Relaxed structures from a DFT study of a free-standing (100) film of 6 cation layers cut from rutile (P42/mnm) TiO2; 2×2 cell, with 1 × (O replaced by 2 F) on each face per 54 Å² cell

They can include metastable forms, forms that only their symmetry keeps from distorting, and reference structures, such as a clean host or a free molecule. Many lattices were held, and may come from another functional. Learned potentials proposed many of the starting structures, and made any amorphous part.

A film (4 F, 46 O and 24 Ti atoms), relaxed in r2SCAN+rVV10:
74
Lattice="5.9013 0 0 0 9.1678 0 0 0 28.5" pbc="T T F"
F 5.887 1.43 6.997
O 1.505 3.736 7.59
O 4.402 3.879 7.595
O 1.548 8.438 7.611
O 4.387 8.42 7.616
Ti 5.842 2.976 8.077
Ti 0.015 9.035 8.367
Ti 2.877 4.461 8.56
Ti 2.973 9.084 8.561
O 1.443 1.179 9.23
O 4.48 1.232 9.183
O 1.708 5.773 9.249
F 4.277 5.755 9.353
O 0.005 3.284 9.938
O 5.892 7.892 9.904
O 2.943 3.323 9.966
O 2.985 7.999 10.007
Ti 1.483 6.824 10.625
Ti 1.464 2.239 10.773
Ti 4.453 2.264 10.798
Ti 4.472 6.94 10.906
O 2.966 1.382 11.622
O 5.899 1.397 11.649
O 0.016 5.988 11.607
O 2.97 6.022 11.672
O 1.488 3.706 12.219
O 4.436 3.706 12.215
O 1.479 8.321 12.255
O 4.449 8.289 12.255
Ti 2.952 4.607 13.043
Ti 2.91 0.005 13.093
Ti 0.017 4.563 13.104
Ti 0.043 9.161 13.187
O 4.449 5.564 13.943
O 1.498 0.991 13.976
O 4.436 0.989 13.979
O 1.48 5.554 13.958
O 0.01 3.28 14.523
O 2.971 3.282 14.53
O 2.958 7.848 14.526
O 0.018 7.857 14.543
Ti 4.413 6.86 15.338
Ti 4.434 2.278 15.358
Ti 1.524 6.831 15.404
Ti 1.519 2.369 15.451
O 0.001 5.984 16.247
O 2.975 6.013 16.243
O 0.02 1.427 16.269
O 2.966 1.429 16.267
O 1.479 3.735 16.835
O 4.457 8.27 16.836
O 4.436 3.703 16.899
O 1.49 8.255 16.868
Ti 5.866 4.632 17.622
Ti 0.004 0.001 17.662
Ti 2.985 9.125 17.706
Ti 2.966 4.54 17.885
O 1.516 1.039 18.518
O 4.453 1.003 18.538
O 1.465 5.717 18.49
O 4.46 5.605 18.597
F 0.175 3.461 19.156
O 2.745 3.491 19.261
O 3.015 8.068 19.255
O 5.864 8.138 19.315
Ti 1.6 2.156 19.942
Ti 1.471 6.817 19.926
Ti 4.432 6.763 20.132
Ti 4.544 0.667 20.393
O 2.971 1.424 20.889
O 0.071 1.575 20.896
O 0.064 6.144 20.872
O 2.895 6.169 20.882
F 4.468 8.309 21.503

A film (4 F, 46 O and 24 Ti atoms), relaxed in r2SCAN+rVV10:
74
Lattice="5.9013 0 0 0 9.1678 0 0 0 28.3" pbc="T T F"
F 2.982 1.43 7.018
O 1.454 3.736 7.598
O 4.463 3.879 7.606
O 1.421 8.434 7.622
O 4.483 8.417 7.625
Ti 3.019 2.98 8.09
Ti 2.954 9.028 8.385
Ti 0.084 4.462 8.57
Ti 5.895 9.077 8.57
O 1.521 1.171 9.245
O 4.393 1.219 9.203
O 1.26 5.767 9.261
F 4.59 5.749 9.366
O 2.96 3.276 9.947
O 2.976 7.883 9.913
O 0.022 3.319 9.977
O 5.886 7.988 10.017
Ti 1.489 6.818 10.636
Ti 1.491 2.235 10.783
Ti 4.43 2.257 10.809
Ti 4.421 6.944 10.927
O 0.001 1.385 11.636
O 2.954 5.98 11.627
O 2.969 1.396 11.668
O 5.901 6.018 11.687
O 1.483 3.705 12.231
O 4.432 3.705 12.226
O 1.488 8.317 12.259
O 4.416 8.287 12.257
Ti 2.893 0.015 13.137
Ti 0.022 4.606 13.103
Ti 2.955 4.566 13.058
Ti 0.043 9.149 13.169
O 1.475 0.97 13.996
O 4.435 0.973 13.999
O 1.487 5.542 13.98
O 4.425 5.551 13.968
O 2.965 3.256 14.524
O 5.899 3.266 14.534
O 0.003 7.839 14.53
O 2.953 7.841 14.534
Ti 4.423 2.278 15.347
Ti 4.412 6.87 15.34
Ti 1.527 6.83 15.427
Ti 1.504 2.407 15.493
O 0.004 1.429 16.314
O 2.961 1.446 16.321
O 2.968 6.026 16.265
O 5.898 6.01 16.275
O 1.476 3.727 16.814
O 1.484 8.305 16.832
O 4.434 8.311 16.829
O 4.437 3.691 16.876
Ti 5.9 0.038 17.624
Ti 5.8 4.676 17.653
Ti 2.972 9.124 17.741
Ti 2.979 4.479 17.88
O 1.484 5.618 18.497
O 1.471 0.965 18.631
O 4.452 5.547 18.62
O 4.456 0.875 18.709
F 0.152 3.429 19.117
O 0.071 7.852 19.113
O 2.752 3.424 19.249
O 2.932 7.912 19.17
Ti 1.485 6.808 19.798
Ti 1.515 2.19 19.998
Ti 4.616 6.976 20.228
Ti 4.435 0.946 20.608
F 2.976 6.124 20.93
O 0.156 6.181 20.93
O 2.818 1.581 21.099
O 0.039 1.803 21.051
O 4.508 8.443 21.282

A film (4 F, 46 O and 24 Ti atoms), relaxed in r2SCAN+rVV10:
74
Lattice="5.9013 0 0 0 9.1678 0 0 0 28.3" pbc="T T F"
F 2.93 1.441 7.021
O 4.434 3.752 7.613
O 1.429 3.887 7.617
O 1.433 8.427 7.633
O 4.492 8.439 7.626
Ti 2.869 2.99 8.104
Ti 2.964 9.046 8.377
Ti 5.803 4.47 8.583
Ti 0.017 9.087 8.581
O 1.519 1.235 9.203
O 4.39 1.175 9.253
O 4.657 5.783 9.292
F 1.324 5.755 9.372
O 2.936 7.894 9.921
O 2.944 3.282 9.959
O 5.884 3.324 9.986
O 0.034 8.002 10.024
Ti 4.429 6.846 10.667
Ti 4.419 2.237 10.801
Ti 1.481 2.261 10.817
Ti 1.534 6.942 10.905
O 0.006 1.39 11.647
O 2.96 5.994 11.634
O 2.941 1.395 11.673
O 0.022 6.023 11.698
O 1.479 3.705 12.236
O 4.433 3.708 12.236
O 1.491 8.288 12.263
O 4.425 8.321 12.268
Ti 0.003 4.646 13.049
Ti 2.959 4.531 13.124
Ti 5.85 9.106 13.139
Ti 2.926 0.054 13.192
O 1.493 0.972 14.011
O 4.43 0.97 14.016
O 1.485 5.537 13.988
O 4.429 5.543 13.979
O 2.971 3.252 14.532
O 5.899 3.254 14.544
O 0.008 7.83 14.54
O 2.952 7.834 14.541
Ti 4.483 2.306 15.406
Ti 1.513 6.834 15.413
Ti 4.403 6.855 15.373
Ti 1.462 2.371 15.456
O 0.003 1.432 16.323
O 2.969 1.426 16.334
O 2.965 6.023 16.278
O 5.897 5.998 16.283
O 1.483 3.713 16.814
O 1.49 8.297 16.839
O 4.441 8.301 16.834
O 4.426 3.679 16.877
Ti 2.974 0.042 17.631
Ti 5.799 4.674 17.674
Ti 0.006 9.097 17.747
Ti 2.95 4.457 17.866
O 1.461 5.597 18.515
O 1.493 0.948 18.639
O 4.457 5.535 18.627
O 4.425 0.856 18.721
F 0.148 3.399 19.117
O 2.922 7.844 19.133
O 2.752 3.413 19.249
O 0.063 7.879 19.157
Ti 1.51 6.795 19.815
Ti 1.533 2.174 20.006
Ti 4.287 6.955 20.222
Ti 4.451 0.923 20.619
F 0.024 6.087 20.929
O 2.844 6.179 20.946
O 2.832 1.564 21.107
O 0.054 1.783 21.057
O 4.505 8.415 21.279
